Relaxed structures: Fm-3m LiF(100) on Fm-3m BaS(100)

5 cells of LiF(100) on 2 of BaS(100), with [031] along [001]; the film is strained by +1.9% and +1.9% in the plane and −0.9% along its normal. The learned potential PET-MAD placed the film on the substrate, for up to three pairs of terminations. DFT then relaxed up to 6 Å on each side of the interface, with the rest of the substrate held and the rest of the film rigid, and the same atoms of each slab alone.

The interface (12 Ba, 45 F, 45 Li and 12 S atoms), relaxed in r2SCAN+rVV10:
114
Lattice="4.517 4.517 0 -4.517 4.517 0 0 0 48" pbc="T T F"
S 0.002 0.002 6.717
Ba -2.255 2.259 6.711
S 0.002 4.519 6.717
Ba -2.255 6.776 6.711
S -2.257 2.264 9.843
S 2.26 2.264 9.843
Ba 0.004 0.004 9.851
Ba 0.004 4.521 9.851
S 0 0 13.06
Ba -2.259 2.259 13.06
Ba 2.259 2.259 13.06
S 0 4.517 13.06
Ba 0 0 16.254
S -2.259 2.259 16.254
S 2.259 2.259 16.254
Ba 0 4.517 16.254
Ba -2.255 2.255 19.446
Ba -2.256 6.772 19.443
S -4.515 4.515 19.464
S 0.002 4.514 19.464
Ba 0.004 4.511 22.624
S -2.252 6.771 22.571
S 2.261 6.771 22.596
Ba 0.004 9.029 22.624
Li -2.232 6.762 25.112
F 0.429 1.288 25.429
F 1.339 4.099 25.436
F -1.274 4.898 25.423
F -0.371 7.708 25.43
Li -0.468 3.059 25.628
Li -3.048 3.999 25.621
Li 3.103 4.998 25.634
Li 0.532 5.942 25.627
F -2.226 2.239 25.744
Li 0.521 1.335 27.484
F -0.393 3.14 27.529
Li 1.383 4.007 27.481
F -3.127 4.074 27.527
F 3.19 4.923 27.53
Li -1.323 4.989 27.481
F 0.455 5.857 27.528
F -2.228 6.756 27.466
Li -0.459 7.662 27.482
Li -2.227 2.239 27.596
F 0.486 1.339 29.484
F -2.227 2.239 29.498
Li -0.408 3.149 29.49
F 1.389 4.043 29.484
Li -3.136 4.057 29.489
Li 3.197 4.939 29.491
F -1.326 4.952 29.484
Li 0.469 5.848 29.49
Li -2.229 6.757 29.482
F -0.422 7.657 29.484
Li 0.483 1.336 31.457
Li -2.227 2.239 31.457
F -0.42 3.143 31.457
F -3.13 4.046 31.457
Li 1.386 4.046 31.457
Li -1.324 4.949 31.457
F 3.193 4.949 31.457
F 0.483 5.853 31.457
F -2.227 6.756 31.457
Li -0.42 7.66 31.457
F 0.483 1.336 33.421
F -2.227 2.239 33.421
Li -0.42 3.143 33.421
Li -3.13 4.046 33.421
F 1.386 4.046 33.421
F -1.324 4.949 33.421
Li 3.193 4.949 33.421
Li 0.483 5.853 33.421
Li -2.227 6.756 33.421
F -0.42 7.66 33.421
Li 0.483 1.336 35.385
Li -2.227 2.239 35.385
F -0.42 3.143 35.385
F -3.13 4.046 35.385
Li 1.386 4.046 35.385
Li -1.324 4.949 35.385
F 3.193 4.949 35.385
F 0.483 5.853 35.385
F -2.227 6.756 35.385
Li -0.42 7.66 35.385
F 0.483 1.336 37.349
F -2.227 2.239 37.349
Li -0.42 3.143 37.349
Li -3.13 4.046 37.349
F 1.386 4.046 37.349
F -1.324 4.949 37.349
Li 3.193 4.949 37.349
Li 0.483 5.853 37.349
Li -2.227 6.756 37.349
F -0.42 7.66 37.349
Li 0.489 1.339 39.329
Li -2.222 2.242 39.329
F -0.418 3.142 39.317
F -3.129 4.045 39.317
Li 1.392 4.049 39.329
F 3.195 4.949 39.317
Li -1.318 4.952 39.329
F 0.485 5.852 39.317
F -2.225 6.756 39.317
Li -0.415 7.662 39.329
Li -0.419 3.142 41.243
Li -3.129 4.046 41.243
Li 3.194 4.949 41.243
Li 0.484 5.853 41.243
Li -2.226 6.756 41.243
F 0.487 1.336 41.323
F -2.223 2.239 41.323
F 1.39 4.046 41.323
F -1.32 4.95 41.323
F -0.416 7.66 41.323

The strained slab of Fm-3m LiF(100) alone (45 F and 45 Li atoms), relaxed in r2SCAN+rVV10:
90
Lattice="4.517 4.517 0 -4.517 4.517 0 0 0 30.24" pbc="T T F"
F 0.486 1.335 7.233
F -2.225 2.237 7.232
F 1.388 4.046 7.232
F -1.321 4.948 7.232
F -0.417 7.658 7.232
Li -0.418 3.141 7.291
Li -3.132 4.043 7.292
Li 3.19 4.951 7.292
Li 0.484 5.85 7.291
Li -2.225 6.752 7.292
Li 0.482 1.333 9.21
Li -2.228 2.237 9.212
F -0.418 3.142 9.224
F -3.128 4.045 9.223
Li 1.385 4.044 9.212
Li -1.323 4.947 9.212
F 3.196 4.949 9.224
F 0.486 5.851 9.224
F -2.225 6.755 9.224
Li -0.42 7.658 9.211
F 0.485 1.335 11.189
F -2.225 2.238 11.189
Li -0.421 3.139 11.19
Li -3.132 4.045 11.19
F 1.388 4.044 11.189
F -1.322 4.948 11.189
Li 3.193 4.948 11.19
Li 0.482 5.85 11.189
Li -2.228 6.756 11.188
F -0.419 7.659 11.189
Li 0.484 1.335 13.157
Li -2.226 2.238 13.157
F -0.419 3.141 13.157
F -3.13 4.045 13.157
Li 1.387 4.045 13.157
Li -1.323 4.948 13.157
F 3.194 4.948 13.157
F 0.484 5.852 13.157
F -2.226 6.755 13.157
Li -0.419 7.658 13.157
F 0.484 1.335 15.122
F -2.226 2.238 15.122
Li -0.419 3.141 15.122
Li -3.13 4.045 15.122
F 1.387 4.045 15.122
F -1.323 4.948 15.122
Li 3.194 4.948 15.122
Li 0.484 5.852 15.122
Li -2.226 6.755 15.122
F -0.419 7.658 15.122
Li 0.484 1.335 17.086
Li -2.226 2.238 17.086
F -0.419 3.141 17.086
F -3.13 4.045 17.086
Li 1.387 4.045 17.086
Li -1.323 4.948 17.086
F 3.194 4.948 17.086
F 0.484 5.852 17.086
F -2.226 6.755 17.086
Li -0.419 7.658 17.086
F 0.484 1.335 19.05
F -2.226 2.238 19.05
Li -0.419 3.141 19.05
Li -3.13 4.045 19.05
F 1.387 4.045 19.05
F -1.323 4.948 19.05
Li 3.194 4.948 19.05
Li 0.484 5.852 19.05
Li -2.226 6.755 19.05
F -0.419 7.658 19.05
Li 0.49 1.337 21.03
Li -2.221 2.241 21.03
F -0.417 3.141 21.017
F -3.128 4.044 21.017
Li 1.393 4.048 21.03
F 3.196 4.948 21.017
Li -1.317 4.951 21.03
F 0.486 5.851 21.017
F -2.224 6.755 21.017
Li -0.414 7.661 21.03
Li -0.418 3.141 22.944
Li -3.128 4.045 22.944
Li 3.195 4.948 22.944
Li 0.485 5.851 22.944
Li -2.225 6.755 22.944
F 0.488 1.335 23.023
F -2.222 2.238 23.023
F 1.391 4.045 23.023
F -1.319 4.949 23.023
F -0.416 7.659 23.023
